Relaxed point defects in GeCu2Te2S (Cc)

Each is one defect in a periodic cell, named by the atoms that it adds and removes. Nearby atoms may have rearranged, and its site needn't be the most stable one. Unless it was free, the lattice is the bulk crystal's, which may come from another functional.

One Cu vacancy (Cu15Ge8S8Te16), relaxed in r2SCAN:
47
Lattice="5.8329 6.1035 -6.6875 5.8329 -6.1035 -6.6875 -25.7322 0 13.463" pbc="T T T"
Cu 7.095 1.089 -9.941
Te 5.919 -1.081 -9.217
Ge 5.763 -5.141 -6.661
Ge 2.324 0.921 -6.681
Cu 2.193 -2.767 -6.606
Te 4.816 1.23 -6.009
S 1.107 -0.94 -5.851
Te 4.619 -2.956 -5.805
Te 1.122 3.073 -5.797
S 4.62 5.232 -5.763
Ge 1.079 -0.987 -3.347
Ge -5.908 -0.922 -3.33
Cu -2.187 1.009 -3.255
Cu 1.05 2.755 -3.261
Cu -2.411 -3.35 -3.198
Te -3.424 -1.085 -2.479
S -0.039 0.936 -2.49
S -7.091 0.959 -2.503
Te -3.589 3.016 -2.453
Te -0.048 -3.046 -2.266
Ge -7.097 0.948 0.003
Cu -7.143 -2.749 0.115
Cu -10.435 -1.072 0.1
Cu -3.337 -0.991 0.111
Cu -6.867 5.084 0.071
Te -11.882 -3.073 0.844
Te -8.082 -5.023 0.855
S -8.274 -0.944 0.864
Te -11.629 1.075 0.868
Te -4.62 1.087 0.85
Te -8.232 3.093 0.959
Cu -11.829 -3.329 3.382
Ge -15.277 -0.869 3.38
Ge -8.234 -0.94 3.351
Cu -11.545 1.023 3.441
Cu -15.357 2.81 3.501
Te -12.79 -1.074 4.191
S -9.399 0.944 4.213
Te -16.414 -3.048 4.278
S -16.458 0.992 4.266
Te -12.915 3.032 4.269
Cu -16.481 -2.767 6.818
Cu -19.75 -0.945 6.838
Ge -16.405 0.972 6.754
S -17.577 -0.935 7.56
Cu -20.89 1.061 10.03
Te -22.144 -1.008 10.883
